Relaxed crystal structures

HoBiS3 (R3c), relaxed in r2SCAN+rVV10:
{"group": "R3c", "cell": {"a": 6.974, "c": 18.42}, "sites": [["Ho", "6a", 0, 0, 0], ["Bi", "6a", 0, 0, 0.2012], ["S", "18b", 0.0195, 0.3081, 0.0977]]}

HoBiS3 (Pnma), relaxed in r2SCAN+rVV10:
{"group": "Pnma", "cell": {"a": 10.935, "b": 3.803, "c": 11.01}, "sites": [["Ho", "4c", 0.6855, 0.75, 0.4953], ["Bi", "4c", 0.5146, 0.25, 0.1969], ["S", "4c", 0.6294, 0.75, 0.053], ["S", "4c", 0.7202, 0.25, 0.3181], ["S", "4c", 0.4548, 0.75, 0.3809]]}

HoBiS3 (Pnma), relaxed in r2SCAN+rVV10:
{"group": "Pnma", "cell": {"a": 10.809, "b": 3.968, "c": 10.621}, "sites": [["Ho", "4c", 0.4916, 0.25, 0.1733], ["Bi", "4c", 0.6772, 0.75, 0.469], ["S", "4c", 0.6128, 0.75, 0.0599], ["S", "4c", 0.7268, 0.25, 0.3008], ["S", "4c", 0.4549, 0.75, 0.3609]]}

LaAlS3 (Pnma), relaxed in r2SCAN+rVV10:
{"group": "Pnma", "cell": {"a": 7.917, "b": 3.809, "c": 13.157}, "sites": [["La", "4c", 0.0879, 0.25, 0.1693], ["Al", "4c", 0.3451, 0.25, 0.9447], ["S", "4c", 0.9778, 0.25, 0.3936], ["S", "4c", 0.2001, 0.25, 0.7911], ["S", "4c", 0.3364, 0.25, 0.5057]]}
